Relaxed structures from a DFT study of interstitial H in amorphous In-Ga-Zn oxide (In:Ga:Zn = 4:1:1)

They can include metastable forms and reference structures, such as a clean host or a free molecule. Learned potentials proposed many of the starting structures, and made any amorphous part.

A periodic cell (Ga12HIn48O102Zn12, charge +1), relaxed in HSE06:
175
Lattice="13.239 0 0 0 13.239 0 0 0 13.239" pbc="T T T"
O 6.739 5.488 0.022
O 10.658 10.99 0.312
O 11.015 5.087 0.477
O 8.89 7.5 0.455
O 5.856 8.193 0.594
O 1.671 1.974 0.709
O 3.462 9.977 0.663
In 0.69 3.892 0.779
O 6.705 11.485 0.831
O 3.847 13.2 0.794
O 11.746 8.334 0.932
O 8.812 0.06 1.043
Zn 8.567 2.023 1.029
In 3.762 7.914 1.027
Ga 11.838 6.553 1.086
In 5.286 4.457 1.186
O 0.4 5.994 1.154
In 4.684 11.412 1.335
In 13.007 0.928 1.406
In 0.145 9.503 1.515
O 6.847 2.731 1.808
O 3.702 5.866 1.754
In 7.32 7.122 1.807
O 8.827 5.254 2.062
O 4.317 2.79 2.213
O 12.563 2.877 2.169
Ga 7.705 12.291 2.156
In 2.845 1.055 2.254
O 1.585 8.304 2.335
In 10.751 11.599 2.259
In 10.738 4.207 2.439
O 1.174 13.02 2.426
O 11.508 0.177 2.635
O 9.409 2.591 2.814
O 6.189 5.539 2.86
Ga 5.793 1.716 2.997
O 11.579 6.119 2.974
O 12.454 10.642 2.954
O 8.918 11.167 2.973
O 4.183 8.232 3.104
O 1.255 4.492 3.216
Zn 3.034 3.742 3.3
In 0.868 6.506 3.255
O 4.771 10.971 3.312
O 6.81 0.024 3.447
In 7.72 4.078 3.355
O 7.341 8.519 3.394
O 4.396 0.555 3.661
In 4.415 6.263 3.879
In 10.765 1.523 4.055
O 2.204 2.076 4.111
In 2.516 8.971 4.186
In 0.276 12.409 4.16
In 0.163 3.059 4.272
Ga 11.207 7.163 4.433
In 5.567 9.191 4.359
O 11.245 3.636 4.55
O 12.963 7.762 4.49
In 8.526 9.805 4.5
Ga 5.491 12.185 4.472
O 6.636 2.482 4.567
O 10.428 8.843 4.643
O 4 4.42 4.806
O 1.242 10.45 4.81
O 12.721 1.165 4.854
O 2.379 6.888 4.863
In 12.473 9.725 5.035
O 8.241 5.119 5.084
O 9.621 0.323 5.249
Ga 3.27 0.804 5.165
O 6.686 10.828 5.19
O 5.419 7.282 5.441
O 12.066 11.692 5.528
O 1.779 13.019 5.6
In 7.867 1.203 5.732
Zn 5.384 3.422 5.71
O 3.81 9.637 5.699
O 4.366 12.581 5.932
O 10.749 6.579 6.131
In 9.924 4.588 6.175
Zn 2.777 3.53 6.263
Zn 2.609 11.176 6.274
O 4.061 2.009 6.401
O 0.844 3.128 6.389
In 7.037 6.264 6.404
O 9.152 10.606 6.393
O 7.939 8.147 6.635
Ga 2.177 6.476 6.694
In 10.457 12.229 6.696
In 0.509 0.981 6.77
O 8.811 2.731 6.844
O 0.433 5.892 6.948
In 9.919 8.662 6.983
Zn 4.545 8.365 7.078
O 12.099 8.995 7.067
Zn 7.239 11.071 7.135
O 6.947 13.152 7.061
O 6.067 4.386 7.179
O 3.041 5.017 7.393
Zn 12.305 7.091 7.376
O 11.401 3.872 7.521
In 4.966 0.514 7.637
Ga 13.201 4.246 7.625
O 11.969 0.711 7.722
O 2.806 7.755 7.843
O 1.535 11.228 7.921
O 8.685 5.334 7.966
O 5.733 9.793 8.027
O 5.792 6.932 8.129
In 10.424 2.158 8.16
O 9.607 0.177 8.323
O 1.884 1.023 8.307
In 7.511 3.605 8.514
In 13.088 10.261 8.546
O 11.076 11.043 8.504
In 4.647 5.236 8.651
In 7.128 8.395 8.752
O 6.261 1.728 8.905
O 9.215 8.451 9.042
O 7.788 11.249 9.116
O 4.194 12.571 9.097
O 11.607 6.881 9.195
In 7.785 0.186 9.287
O 0.501 3.969 9.342
Zn 1.861 2.559 9.46
In 2.006 12.541 9.501
In 11.419 12.938 9.51
In 9.788 6.018 9.569
O 8.912 2.493 9.656
In 4.954 10.748 9.673
O 0.551 8.67 9.793
O 3.519 3.487 9.881
In 2.577 7.872 9.931
O 6.151 4.452 10.034
In 9.547 10.337 9.954
O 13.138 11.869 10.149
Zn 5.227 2.572 10.332
O 3.264 9.738 10.261
O 3.738 6.17 10.418
O 11.359 1.617 10.525
O 10.786 4.412 10.531
Ga 12.292 7.933 10.562
O 6.426 8.15 10.767
O 1.342 1.421 10.995
In 12.76 4.689 11.042
Ga 9.977 2.873 11.14
O 10.355 12.026 11.07
O 8.578 5.993 11.195
O 11.19 9.284 11.209
Ga 3.167 4.636 11.295
In 6.51 6.135 11.299
O 7.579 0.101 11.356
O 2.513 12.171 11.475
Ga 12.874 1.557 11.637
O 5.485 11.105 11.633
O 4.687 1.385 11.752
O 12.72 6.652 11.787
Zn 5.742 13.028 11.852
O 8.512 10.127 11.993
O 1.57 4.821 12.149
In 2.455 10.206 12.137
In 12.221 11.387 12.052
In 2.783 0.762 12.383
O 2.53 7.966 12.368
In 6.564 9.499 12.422
H 4.482 2.947 12.452
O 12.663 3.159 12.48
In 8.835 12.18 12.527
O 4.32 3.912 12.595
O 9.158 3.093 12.747
Zn 1.206 6.716 12.74
O 12.564 0.15 12.797
O 0.508 10.338 12.948
In 10.064 9.001 13.023
In 8.972 5.27 13.138

A periodic cell (Ga12HIn48O102Zn12, charge +1), relaxed in r2SCAN:
175
Lattice="13.239 0 0 0 13.239 0 0 0 13.239" pbc="T T T"
O 6.958 5.458 0.238
O 10.691 10.97 0.303
O 11.1 5.059 0.486
O 9.04 7.435 0.526
O 5.902 8.116 0.642
O 1.677 1.963 0.688
O 3.511 9.933 0.655
In 0.666 3.89 0.82
O 6.798 11.564 0.814
O 3.886 13.19 0.754
O 11.794 8.354 0.936
O 8.934 0.027 1.127
Zn 8.609 1.98 1.052
In 5.263 4.487 1.108
O 0.383 6.036 1.133
Ga 11.799 6.578 1.138
In 3.827 7.873 1.159
In 4.753 11.41 1.273
In 13.028 0.887 1.379
In 0.193 9.532 1.512
O 6.882 2.67 1.777
In 7.417 7.029 1.85
O 3.643 5.815 1.879
O 4.319 2.806 2.116
O 8.927 5.232 2.144
In 2.861 1.029 2.224
O 12.544 2.817 2.18
In 10.745 11.604 2.244
Ga 7.744 12.309 2.222
O 1.648 8.314 2.302
O 1.208 12.963 2.393
In 10.771 4.17 2.476
O 11.598 0.127 2.703
O 9.42 2.54 2.846
O 6.185 5.481 2.887
Ga 5.794 1.727 2.96
O 11.635 6.1 3.001
O 12.466 10.643 2.96
O 8.931 11.135 3.001
O 1.237 4.447 3.111
Zn 3.049 3.767 3.222
In 0.885 6.494 3.198
O 4.213 8.227 3.164
In 7.728 4.041 3.349
O 4.896 10.982 3.254
O 7.392 8.476 3.406
O 6.878 0.045 3.537
O 4.427 0.56 3.626
In 4.442 6.218 3.915
In 10.785 1.499 4.085
O 2.224 2.07 4.067
In 0.264 12.41 4.148
In 2.515 8.953 4.218
In 0.195 3.035 4.269
In 5.62 9.197 4.341
O 6.611 2.495 4.544
Ga 11.239 7.15 4.452
O 13.008 7.753 4.497
In 8.553 9.777 4.534
Ga 5.524 12.182 4.485
O 11.272 3.625 4.578
O 10.455 8.831 4.63
O 3.952 4.369 4.809
O 2.385 6.823 4.763
O 1.251 10.449 4.823
O 12.737 1.149 4.887
In 12.473 9.717 5.027
Ga 3.284 0.812 5.141
O 8.235 5.111 5.082
O 9.62 0.272 5.244
O 6.712 10.827 5.222
O 5.436 7.28 5.439
O 3.866 9.701 5.648
O 12.119 11.679 5.619
O 1.797 13.018 5.585
In 7.833 1.152 5.672
Zn 5.377 3.417 5.694
O 4.375 12.592 5.917
O 10.737 6.573 6.141
In 9.91 4.575 6.175
Zn 2.779 3.517 6.277
Zn 2.64 11.201 6.258
O 4.06 2.011 6.393
O 0.849 3.118 6.386
In 7.026 6.23 6.416
O 9.138 10.569 6.444
Ga 2.12 6.42 6.562
O 7.912 8.117 6.682
In 10.438 12.211 6.709
In 0.522 0.958 6.791
O 8.779 2.7 6.818
O 0.383 5.865 6.896
Zn 4.567 8.37 6.993
In 9.896 8.618 7.04
O 12.068 8.985 7.059
O 6.933 13.146 7.081
O 6.018 4.388 7.171
Zn 7.214 11.053 7.173
O 2.989 5.04 7.387
Zn 12.296 7.087 7.373
O 11.375 3.867 7.545
O 2.661 7.916 7.46
Ga 13.18 4.223 7.617
In 4.945 0.534 7.664
O 11.963 0.686 7.735
O 1.569 11.24 7.916
O 8.646 5.324 7.963
O 5.718 9.751 8.031
In 10.395 2.134 8.138
O 5.666 6.942 8.105
O 9.573 0.157 8.339
O 1.96 1.075 8.285
In 13.028 10.362 8.439
In 7.471 3.576 8.5
O 11.008 11.036 8.524
In 4.592 5.232 8.675
In 7.06 8.303 8.82
O 6.215 1.748 8.95
O 9.156 8.421 9.113
O 4.182 12.533 9.093
O 11.535 6.884 9.161
O 7.682 11.256 9.171
In 7.743 0.22 9.316
O 0.49 3.96 9.334
Zn 1.903 2.61 9.461
In 2.382 8.029 9.462
In 1.999 12.592 9.504
In 11.364 12.944 9.542
In 9.707 6.019 9.608
O 8.897 2.476 9.666
O 0.444 8.751 9.675
In 4.989 10.738 9.688
O 3.515 3.583 9.949
O 6.143 4.446 10.004
In 9.476 10.34 9.978
O 13.13 11.894 10.118
O 3.344 6.354 10.214
O 3.279 9.658 10.281
O 11.365 1.628 10.52
Zn 5.244 2.677 10.469
Ga 12.244 7.948 10.498
O 10.754 4.439 10.595
O 6.331 8.029 10.825
O 1.349 1.411 10.941
Ga 9.978 2.851 11.145
In 12.757 4.663 11.051
O 10.313 12.012 11.097
O 8.488 5.948 11.232
O 11.192 9.302 11.203
Ga 3.154 4.821 11.297
O 7.563 0.085 11.4
In 6.384 5.992 11.514
O 2.532 12.22 11.475
Ga 12.89 1.532 11.622
O 4.715 1.359 11.704
O 12.791 6.681 11.688
O 5.415 11.056 11.708
H 3.263 7.357 11.807
Zn 5.722 13.005 11.861
O 8.488 10.077 12.011
In 12.237 11.327 12.015
In 2.553 10.283 12.127
O 1.561 4.779 12.192
In 2.826 0.844 12.36
O 4.617 4.972 12.369
In 6.544 9.409 12.418
O 12.662 3.119 12.493
O 2.708 7.784 12.498
In 8.79 12.146 12.588
Zn 1.174 6.675 12.728
O 12.585 0.1 12.766
O 9.206 3.041 12.779
O 0.572 10.234 12.867
In 10.085 8.989 13.032
In 9.066 5.227 13.142

A periodic cell (Ga12HIn48O102Zn12, charge +1), relaxed in HSE06:
175
Lattice="13.239 0 0 0 13.239 0 0 0 13.239" pbc="T T T"
O 6.961 5.483 0.244
O 10.709 10.976 0.296
O 11.088 5.065 0.504
O 9.04 7.451 0.517
O 3.505 9.935 0.647
O 1.663 1.972 0.698
O 5.927 8.186 0.66
In 0.661 3.88 0.819
O 6.627 11.913 0.76
O 3.741 13.143 0.773
O 11.8 8.341 0.91
Zn 8.622 2.007 1.045
O 8.967 0.042 1.104
In 5.265 4.517 1.117
O 0.378 6.018 1.148
Ga 11.801 6.573 1.153
In 3.865 7.896 1.163
In 4.679 11.425 1.319
In 13.026 0.892 1.402
In 0.165 9.532 1.523
O 6.887 2.673 1.792
In 7.424 7.057 1.842
O 3.677 5.855 1.874
O 4.321 2.842 2.117
In 2.835 1.063 2.226
O 12.548 2.829 2.184
O 8.927 5.242 2.152
In 10.717 11.632 2.231
Ga 7.709 12.405 2.177
O 1.608 8.328 2.335
O 1.187 12.996 2.44
In 10.769 4.18 2.487
O 11.567 0.145 2.689
O 9.427 2.559 2.845
O 6.194 5.508 2.882
O 12.425 10.651 2.944
O 8.865 11.148 2.896
Ga 5.779 1.76 2.972
O 11.618 6.11 3.006
O 1.233 4.468 3.143
Zn 3.046 3.779 3.24
In 0.87 6.505 3.215
O 4.193 8.246 3.174
In 7.723 4.062 3.345
O 4.957 10.98 3.258
O 7.389 8.486 3.411
O 6.893 0.067 3.576
O 4.421 0.575 3.59
In 4.446 6.234 3.91
In 10.788 1.511 4.077
O 2.23 2.085 4.08
In 2.497 8.942 4.238
In 0.26 12.408 4.168
In 0.188 3.044 4.262
Ga 11.214 7.164 4.447
In 5.617 9.188 4.35
O 6.61 2.516 4.544
O 12.981 7.756 4.503
In 8.554 9.824 4.474
Ga 5.564 12.177 4.495
O 11.269 3.625 4.573
O 10.431 8.842 4.594
O 3.964 4.393 4.809
O 2.371 6.829 4.782
O 1.226 10.441 4.814
O 12.738 1.16 4.872
In 12.444 9.722 5.012
Ga 3.292 0.804 5.125
O 8.217 5.101 5.096
O 9.632 0.296 5.246
O 6.716 10.801 5.232
O 5.436 7.282 5.436
In 7.839 1.162 5.644
O 3.852 9.697 5.65
O 12.09 11.681 5.588
O 1.795 13.029 5.595
Zn 5.37 3.418 5.704
O 4.386 12.6 5.88
O 10.711 6.578 6.126
In 9.896 4.581 6.177
Zn 2.776 3.509 6.266
Zn 2.617 11.196 6.255
O 4.058 1.996 6.393
O 0.838 3.135 6.374
In 7.009 6.219 6.423
O 9.147 10.568 6.397
Ga 2.127 6.412 6.583
O 7.897 8.082 6.726
In 10.43 12.214 6.702
In 0.51 0.986 6.774
O 8.773 2.697 6.805
O 0.39 5.882 6.947
Zn 4.571 8.375 7.01
In 9.862 8.629 7.033
O 12.026 8.992 7.04
O 6.938 13.151 7.027
O 6.024 4.376 7.183
Zn 7.231 11.048 7.179
O 3.002 5.023 7.387
Zn 12.265 7.09 7.361
O 11.37 3.864 7.525
O 2.682 7.891 7.493
In 4.979 0.514 7.631
Ga 13.172 4.226 7.617
O 11.959 0.709 7.722
O 1.538 11.209 7.911
O 8.65 5.293 7.976
In 10.383 2.135 8.105
O 5.662 6.918 8.107
O 5.719 9.748 8.092
O 9.584 0.167 8.334
O 1.881 1.073 8.305
In 13.008 10.34 8.434
In 7.469 3.553 8.498
O 11.02 11.059 8.505
In 4.594 5.212 8.683
In 7.055 8.279 8.821
O 6.236 1.702 8.949
O 4.125 12.503 8.985
O 9.135 8.48 9.102
O 7.741 11.291 9.141
O 11.485 6.902 9.152
In 7.765 0.208 9.328
O 0.487 3.949 9.328
Zn 1.894 2.599 9.49
In 2.37 8 9.481
In 1.971 12.578 9.466
In 11.386 12.958 9.521
O 8.927 2.493 9.649
In 9.726 5.946 9.609
O 0.428 8.722 9.642
In 4.913 10.762 9.695
O 3.529 3.542 9.981
O 6.138 4.399 9.995
In 9.49 10.355 9.965
O 13.128 11.889 10.113
O 3.334 6.324 10.219
O 3.269 9.609 10.319
Zn 5.245 2.596 10.488
Ga 12.234 7.93 10.488
O 11.375 1.595 10.56
O 10.803 4.41 10.577
O 6.374 7.932 10.819
O 1.363 1.41 10.986
In 12.791 4.647 11.049
Ga 10 2.846 11.139
O 10.369 11.99 11.075
O 8.517 5.882 11.231
O 11.195 9.283 11.207
Ga 3.177 4.797 11.311
O 7.657 0.09 11.404
O 2.549 12.191 11.413
In 6.42 5.912 11.497
O 12.839 6.66 11.641
Ga 12.902 1.523 11.654
O 5.474 11.013 11.665
O 4.781 1.265 11.753
H 3.268 7.349 11.835
O 8.487 10.107 12.047
In 12.263 11.336 12.013
In 2.536 10.286 12.134
Zn 5.886 12.959 12.098
O 1.586 4.76 12.211
In 2.86 0.799 12.333
In 6.552 9.351 12.334
O 4.648 4.934 12.368
O 12.671 3.126 12.492
O 2.723 7.76 12.533
In 8.896 12.17 12.566
Zn 1.185 6.648 12.744
O 12.599 0.095 12.796
O 9.213 3.057 12.763
O 0.573 10.249 12.892
In 10.091 8.997 13.025
In 9.067 5.231 13.163

A periodic cell (Ga12HIn48O102Zn12, charge +1), relaxed in r2SCAN:
175
Lattice="13.239 0 0 0 13.239 0 0 0 13.239" pbc="T T T"
O 6.97 5.485 0.208
O 10.641 11.004 0.334
O 11.098 5.053 0.509
O 9.042 7.44 0.528
O 5.852 8.082 0.613
O 1.615 1.956 0.656
O 3.449 9.993 0.71
H 3.286 3.052 0.811
In 0.55 3.913 0.773
O 3.87 13.2 0.77
O 6.768 11.343 0.868
In 3.721 7.898 1.043
O 11.782 8.368 0.96
O 8.761 0.022 1.128
Zn 8.536 1.981 1.068
In 5.254 4.653 1.078
O 0.389 6.039 1.133
Ga 11.813 6.584 1.131
In 4.719 11.415 1.319
In 12.956 0.882 1.364
In 0.213 9.525 1.498
O 3.898 3.025 1.563
In 7.4 7.055 1.823
O 6.717 2.656 1.887
O 3.594 5.856 1.876
O 8.891 5.221 2.134
In 2.795 0.983 2.214
O 12.502 2.814 2.164
Ga 7.744 12.135 2.216
O 1.624 8.314 2.339
In 10.767 11.509 2.319
O 1.143 12.95 2.367
In 10.732 4.181 2.489
O 11.509 0.114 2.66
O 9.364 2.54 2.83
O 6.172 5.501 2.873
O 11.612 6.108 3.004
O 12.506 10.613 2.987
O 8.948 11.039 3.05
Ga 6.083 1.499 3.139
Zn 2.967 3.828 3.122
O 4.209 8.237 3.097
O 1.157 4.471 3.168
In 0.878 6.508 3.22
O 4.844 11.005 3.318
In 7.703 4.056 3.372
O 7.384 8.46 3.394
O 4.446 0.782 3.539
O 6.902 13.097 3.574
In 4.416 6.241 3.9
O 2.22 2.101 4.002
In 10.749 1.48 4.063
In 2.547 8.972 4.191
In 0.276 12.393 4.154
In 0.156 3.013 4.269
In 5.606 9.149 4.322
Ga 11.25 7.135 4.476
O 13.018 7.726 4.548
O 11.235 3.594 4.572
O 4.05 4.276 4.628
In 8.551 9.674 4.612
Ga 5.596 12.06 4.597
O 6.756 2.404 4.664
O 10.488 8.821 4.661
O 2.41 6.846 4.792
O 1.274 10.454 4.827
O 12.725 1.119 4.873
Ga 3.337 0.858 5.095
O 8.256 5.103 5.091
In 12.512 9.694 5.06
O 9.628 0.257 5.262
O 6.723 10.72 5.285
O 5.423 7.27 5.44
O 1.853 13.043 5.526
O 12.123 11.662 5.595
Zn 5.418 3.393 5.679
O 3.868 9.702 5.669
In 7.937 1.158 5.92
O 4.421 12.66 5.875
Zn 2.788 3.543 6.127
In 9.931 4.572 6.207
O 10.77 6.555 6.17
Zn 2.622 11.195 6.248
O 4.072 2.038 6.375
O 0.877 3.091 6.362
In 7.05 6.245 6.409
O 9.169 10.57 6.476
Ga 2.161 6.48 6.616
O 7.976 8.136 6.594
In 10.478 12.204 6.72
In 0.568 0.921 6.792
O 8.859 2.738 6.926
O 0.441 5.864 6.931
Zn 4.558 8.375 7.034
O 6.069 4.368 7.146
In 9.948 8.619 7.067
O 12.113 8.967 7.094
O 3.094 5.036 7.231
Zn 7.266 11.016 7.23
O 6.921 13.092 7.151
Zn 12.332 7.061 7.404
O 11.43 3.87 7.545
Ga 13.237 4.207 7.603
O 2.7 7.91 7.607
In 4.926 0.567 7.685
O 12.004 0.677 7.742
O 1.505 11.319 7.859
O 8.666 5.351 7.974
O 5.755 9.74 8.04
O 5.739 6.921 8.089
O 9.588 0.182 8.324
O 2.018 1.036 8.28
In 10.48 2.165 8.254
In 7.501 3.606 8.546
In 13.068 10.317 8.501
O 11.03 11.011 8.536
In 4.618 5.194 8.619
In 7.08 8.296 8.838
O 6.231 1.757 8.949
O 9.17 8.4 9.107
O 4.212 12.528 9.096
O 11.569 6.878 9.194
O 7.721 11.247 9.208
In 7.768 0.222 9.346
O 0.516 3.923 9.325
Zn 1.941 2.572 9.455
In 2.031 12.539 9.514
In 11.39 12.916 9.529
In 9.722 6.045 9.622
O 8.887 2.461 9.718
In 2.469 7.993 9.681
O 0.488 8.727 9.749
In 5.019 10.728 9.696
O 3.523 3.556 9.954
O 6.151 4.45 10.003
In 9.496 10.323 9.997
O 3.397 6.239 10.066
O 13.138 11.87 10.136
O 3.226 9.796 10.19
O 11.354 1.637 10.473
Zn 5.239 2.679 10.474
Ga 12.265 7.947 10.544
O 10.746 4.428 10.584
O 6.339 8.078 10.83
O 1.339 1.379 10.921
In 12.766 4.694 11.001
O 10.314 12.028 11.095
Ga 9.97 2.858 11.185
O 8.48 5.962 11.226
O 11.187 9.304 11.216
Ga 3.154 4.857 11.268
O 7.552 0.092 11.422
In 6.36 6.038 11.486
O 2.515 12.159 11.495
Ga 12.886 1.547 11.584
O 4.679 1.347 11.693
O 5.438 11.071 11.704
O 12.727 6.665 11.754
Zn 5.692 13.005 11.807
O 8.496 10.079 12.016
In 12.209 11.361 12.037
In 2.499 10.179 12.132
O 1.556 4.801 12.173
In 2.795 0.775 12.343
O 4.62 5 12.338
O 12.614 3.138 12.431
O 2.552 7.97 12.434
In 6.541 9.443 12.47
In 8.799 12.147 12.586
O 12.52 0.145 12.74
Zn 1.202 6.736 12.713
O 9.178 3.043 12.814
O 0.525 10.337 12.914
In 10.084 9.003 13.048
In 9.071 5.249 13.135

A periodic cell (Ga12HIn48O102Zn12, charge +1), relaxed in HSE06:
175
Lattice="13.239 0 0 0 13.239 0 0 0 13.239" pbc="T T T"
O 6.962 5.506 0.211
O 10.661 10.988 0.328
O 11.082 5.054 0.522
O 9.042 7.447 0.527
O 5.87 8.137 0.626
O 1.633 1.966 0.675
O 3.483 10.021 0.687
H 3.3 3.043 0.83
In 0.562 3.901 0.755
O 6.732 11.436 0.839
O 3.817 13.19 0.788
O 11.792 8.342 0.937
O 8.794 0.015 1.099
Zn 8.553 1.983 1.07
In 5.218 4.729 1.066
In 3.743 7.942 1.054
O 0.384 6.005 1.158
Ga 11.814 6.567 1.153
In 4.715 11.437 1.342
In 12.967 0.898 1.39
In 0.182 9.522 1.508
O 3.914 3.079 1.574
In 7.402 7.082 1.814
O 6.75 2.637 1.915
O 3.605 5.916 1.873
O 8.889 5.223 2.141
In 2.782 0.992 2.227
O 12.534 2.838 2.165
Ga 7.741 12.165 2.184
In 10.768 11.55 2.289
O 1.592 8.34 2.371
O 1.131 12.975 2.407
In 10.732 4.182 2.496
O 11.493 0.146 2.647
O 9.386 2.549 2.83
O 6.171 5.523 2.858
O 11.589 6.107 3.011
O 12.479 10.624 2.979
O 8.951 11.063 3.005
O 4.195 8.257 3.112
Ga 6.088 1.5 3.159
Zn 2.966 3.814 3.152
In 0.881 6.521 3.232
O 1.174 4.501 3.252
O 4.873 11.004 3.318
In 7.691 4.067 3.357
O 7.392 8.473 3.397
O 4.439 0.804 3.528
O 6.901 13.093 3.565
In 4.415 6.253 3.895
O 2.221 2.098 4.018
In 10.754 1.488 4.068
In 2.539 8.975 4.21
In 0.282 12.39 4.18
In 0.15 3.026 4.274
In 5.612 9.146 4.317
Ga 11.236 7.134 4.476
O 12.997 7.726 4.547
O 11.236 3.589 4.569
O 4.067 4.295 4.633
O 10.47 8.814 4.647
In 8.568 9.714 4.561
Ga 5.622 12.048 4.599
O 6.759 2.398 4.681
O 2.408 6.861 4.798
O 1.251 10.445 4.832
O 12.732 1.129 4.865
In 12.484 9.694 5.048
Ga 3.343 0.851 5.097
O 8.23 5.078 5.103
O 9.64 0.277 5.274
O 6.734 10.7 5.282
O 5.432 7.272 5.427
O 12.11 11.661 5.585
O 1.852 13.047 5.553
Zn 5.416 3.39 5.691
O 3.865 9.712 5.665
In 7.953 1.171 5.923
O 4.446 12.673 5.853
Zn 2.79 3.538 6.132
In 9.914 4.571 6.21
O 10.749 6.548 6.16
Zn 2.593 11.182 6.261
O 4.067 2.025 6.387
O 0.869 3.106 6.362
In 7.036 6.235 6.414
O 9.183 10.563 6.438
Ga 2.16 6.472 6.613
O 7.956 8.107 6.65
In 10.476 12.203 6.716
In 0.551 0.954 6.783
O 8.861 2.738 6.931
O 0.443 5.88 6.97
Zn 4.57 8.378 7.024
In 9.917 8.619 7.06
O 12.074 8.973 7.08
O 6.939 13.093 7.123
O 6.069 4.364 7.161
O 3.101 5.037 7.229
Zn 7.287 11 7.229
Zn 12.304 7.066 7.396
O 11.426 3.864 7.528
Ga 13.229 4.215 7.606
O 2.709 7.907 7.586
In 4.962 0.544 7.66
O 12.001 0.691 7.744
O 1.499 11.269 7.89
O 8.668 5.33 7.988
O 5.728 6.914 8.089
O 5.761 9.74 8.074
In 10.48 2.171 8.248
O 9.602 0.195 8.315
O 1.936 1.038 8.307
In 7.498 3.596 8.548
In 13.04 10.31 8.496
O 11.035 11.031 8.527
In 4.612 5.198 8.624
In 7.08 8.281 8.835
O 6.246 1.723 8.944
O 4.161 12.508 9.018
O 9.161 8.426 9.102
O 11.535 6.884 9.187
O 7.792 11.265 9.173
In 7.791 0.202 9.33
O 0.506 3.922 9.325
Zn 1.924 2.569 9.489
In 1.994 12.545 9.501
In 11.39 12.922 9.523
In 9.73 6.002 9.625
In 2.432 7.982 9.631
O 8.905 2.477 9.706
O 0.462 8.711 9.715
In 4.93 10.726 9.671
O 3.522 3.548 9.968
O 6.141 4.432 9.992
O 3.341 6.231 10.043
In 9.512 10.318 9.996
O 13.123 11.874 10.14
O 3.223 9.724 10.236
O 11.355 1.616 10.499
Zn 5.225 2.641 10.46
Ga 12.253 7.929 10.535
O 10.778 4.407 10.562
O 6.385 8.022 10.829
O 1.344 1.374 10.967
In 12.78 4.682 11.001
O 10.339 12.012 11.093
Ga 9.975 2.862 11.181
O 8.506 5.903 11.232
O 11.183 9.282 11.218
Ga 3.159 4.863 11.264
O 7.597 0.087 11.398
In 6.397 5.998 11.471
O 2.524 12.129 11.458
Ga 12.883 1.536 11.606
O 5.49 11.051 11.626
O 4.687 1.292 11.684
O 12.766 6.646 11.716
Zn 5.752 12.98 11.81
O 8.501 10.083 12.028
In 12.22 11.377 12.044
In 2.475 10.163 12.147
O 1.575 4.789 12.188
In 2.809 0.732 12.339
O 4.629 5.032 12.317
O 12.628 3.141 12.428
In 6.542 9.425 12.419
O 2.531 7.983 12.517
In 8.822 12.144 12.566
Zn 1.206 6.714 12.736
O 12.536 0.147 12.776
O 9.183 3.051 12.805
O 0.517 10.355 12.941
In 10.091 8.999 13.045
In 9.062 5.245 13.161
